Relaxed structures: amorphous Ta64Zr36 oxide

A learned potential made each cell by melting and quenching, and DFT then relaxed it at 0 K.

A cell of the glass, with its volume free (O72Ta20Zr11), relaxed in r2SCAN+rVV10:
103
Lattice="11.0623 0 0 0 11.0623 0 0 0 11.0623" pbc="T T T"
O 7.714 5.089 0.342
O 2.533 7.825 0.295
O 0.948 0.606 0.429
O 2.025 3.55 0.618
O 5.507 0.606 0.7
O 10.138 9.286 0.703
Ta 0.218 2.345 0.792
O 4.978 6.309 1.008
O 7.829 10.732 0.953
O 4.566 3.378 1.093
O 10.306 4.069 1.129
Ta 9.25 5.607 1.108
Zr 1.133 9.401 1.052
Zr 7.431 1.728 1.212
O 9.583 1.417 1.252
Ta 4.214 7.975 1.263
O 3.128 10.043 1.593
O 5.612 9.21 1.813
Ta 9.396 10.341 2.027
Ta 3.14 3.441 2.287
O 0.863 7.708 2.285
Ta 4.529 0.034 2.359
O 7.564 3.303 2.417
O 1.031 2.413 2.61
O 0.213 10.497 2.599
O 3.511 1.561 2.746
O 2.566 5.226 2.65
O 8.629 6.494 2.682
O 6.376 1.083 3.047
O 3.475 7.799 3.129
O 8.478 9.168 3.297
O 4.731 3.897 3.569
Ta 1.699 6.716 3.607
O 9.263 0.52 3.681
Zr 0.228 1.046 3.958
Ta 6.506 3.009 3.961
O 0.278 5.41 3.951
O 5.851 6.811 4.029
Ta 7.682 7.453 4.041
O 4.609 10.376 4.047
O 7.041 4.616 4.665
Zr 4.66 8.504 4.713
Zr 7.709 10.806 4.865
O 1.233 8.162 5.012
O 6.656 8.961 4.954
O 1.409 10.941 4.988
O 2.216 3.219 5.118
O 2.835 6.029 5.146
O 7.6 1.946 5.27
O 10.755 2.402 5.303
Zr 4.974 5.223 5.257
Ta 0.284 4.192 5.386
O 8.539 6.931 5.542
O 5.294 2.982 5.758
O 9.641 4.66 6.035
Ta 1.638 9.54 6.226
O 3.547 9.49 6.166
O 9.018 10.362 6.217
O 6.21 0.137 6.365
O 3.584 0.852 6.354
O 4.442 7.093 6.379
Ta 3.394 2.679 6.474
O 6.356 5.772 6.702
O 1.029 5.168 6.785
O 3.859 4.611 7.002
Ta 8.316 5.53 7.045
Ta 6.917 2.104 7.108
Ta 2.61 6.156 7.249
O 0.482 10.502 7.466
Ta 4.748 10.793 7.541
O 7.609 3.779 7.558
O 1.889 7.947 7.616
O 7.577 7.483 7.947
O 8.133 1.055 7.968
O 5.146 1.911 8.026
O 2.186 2.614 7.96
Ta 5.658 7.066 7.99
O 5.296 8.969 7.974
Ta 9.466 10.494 8.129
O 3.011 10.465 8.501
O 9.253 5.906 8.6
O 10.124 8.677 8.561
O 3.828 6.808 8.774
O 1.958 5.272 9.002
O 8.065 9.745 9.266
O 5.589 11.034 9.325
Zr 1.267 0.488 9.362
O 10.297 0.53 9.354
O 6.088 5.824 9.353
Zr 2.935 8.579 9.417
Ta 8.83 7.684 9.487
Ta 2.296 3.601 9.694
O 4.221 3.812 9.758
O 0.518 2.676 9.963
O 2.951 1.554 10.122
O 1.296 9.61 10.083
Zr 4.897 1.785 10.151
O 4.688 8.773 10.542
O 6.683 2.752 10.709
Zr 6.531 9.732 10.724
O 7.435 7.938 10.807
O 9.914 6.782 10.912
Zr 5.755 4.777 10.96

A cell of the glass, with its volume free (O72Ta20Zr11), relaxed in r2SCAN+rVV10:
103
Lattice="11.1247 0 0 0 11.1247 0 0 0 11.1247" pbc="T T T"
Ta 7.197 4.089 0.093
Ta 9.656 1.627 0.194
O 5.671 5.332 0.164
Ta 9.311 6.656 0.189
O 0.175 8.035 0.322
Ta 3.77 5.406 0.41
O 1.099 10.6 0.401
O 0.232 2.663 0.518
O 5.977 8.071 0.822
O 8.084 0.878 0.934
O 2.54 1.758 1.011
Zr 4.579 1.765 1.148
O 10.523 5.454 1.178
O 2.453 4.338 1.266
O 8.1 6.661 1.583
Ta 0.517 9.464 1.715
O 7.557 3.878 1.866
O 9.866 10.047 2.009
O 10.068 1.631 2.193
O 4.24 5.927 2.208
O 5.058 0.292 2.27
O 5.028 3.351 2.449
Zr 1.09 2.091 2.455
Zr 6.251 6.879 2.53
O 2.118 8.808 2.489
Ta 8.533 0.475 2.779
O 10.582 7.729 2.797
O 7.488 10.015 2.813
Ta 11.028 5.777 2.94
O 1.754 6.405 3.071
O 0.928 0.187 3.158
O 0.814 4.055 3.231
O 5.248 8.311 3.322
Zr 2.939 4.673 3.379
O 2.774 2.499 3.623
O 7.494 1.758 3.672
Ta 6.51 3.464 3.703
Zr 9.131 8.857 3.783
Zr 5.46 10.17 3.795
O 6.558 5.328 3.963
O 7.66 7.53 3.985
O 9.669 5.444 4.131
Ta 2.227 8.095 4.283
O 9.558 10.887 4.349
O 0.592 9.234 4.64
O 3.544 9.516 4.581
O 3.368 6.606 4.941
O 5.331 2.977 5.041
Ta 0.344 0.102 5.108
O 6.943 10.121 5.199
O 10.725 1.93 5.28
O 8.087 3.806 5.368
O 2.864 4.253 5.42
Zr 8.258 6.15 5.384
O 0.918 6.849 5.399
O 4.774 0.355 5.629
Zr 3.545 2.178 5.599
O 9.465 8.037 5.63
O 2.16 0.519 5.672
Ta 9.181 2.559 6.222
Ta 2.275 5.811 6.407
O 2.284 8.64 6.491
O 8.144 1.123 6.561
O 6.582 6.212 6.619
Ta 3.523 10.138 6.556
Zr 0.025 8.38 6.701
O 11.014 10.424 6.733
O 0.839 4.543 6.804
Ta 6.706 10.78 6.921
O 9.493 5.94 7.098
O 5.194 9.545 7.321
O 3.705 2.688 7.507
O 3.76 5.883 7.672
O 8.098 9.775 7.721
O 9.746 3.326 7.846
O 6.062 1.064 8.035
O 1.079 6.724 7.955
Ta 10.721 5.006 8.143
Ta 5.589 5.879 8.087
O 2.991 11.004 8.075
O 10.409 8.692 8.658
O 6.103 4.224 8.771
Zr 4.993 2.396 8.963
O 5.816 7.363 9.201
O 1.763 9.075 9.369
Ta 8.994 9.734 9.399
O 1.561 1.559 9.517
O 0.912 4.272 9.505
O 10.551 6.293 9.704
Ta 1.103 7.468 9.829
O 9.824 0.214 10.019
O 7.08 10.159 10.009
Zr 2.556 10.905 10.024
O 4.171 1.095 10.32
O 3.645 3.828 10.3
O 8.208 5.509 10.306
Ta 5.758 8.89 10.367
Ta 1.801 3.036 10.531
O 8.752 2.997 10.53
O 4.096 9.621 10.545
O 2.694 6.667 10.595
O 8.739 8.372 10.668
O 6.039 2.611 10.954
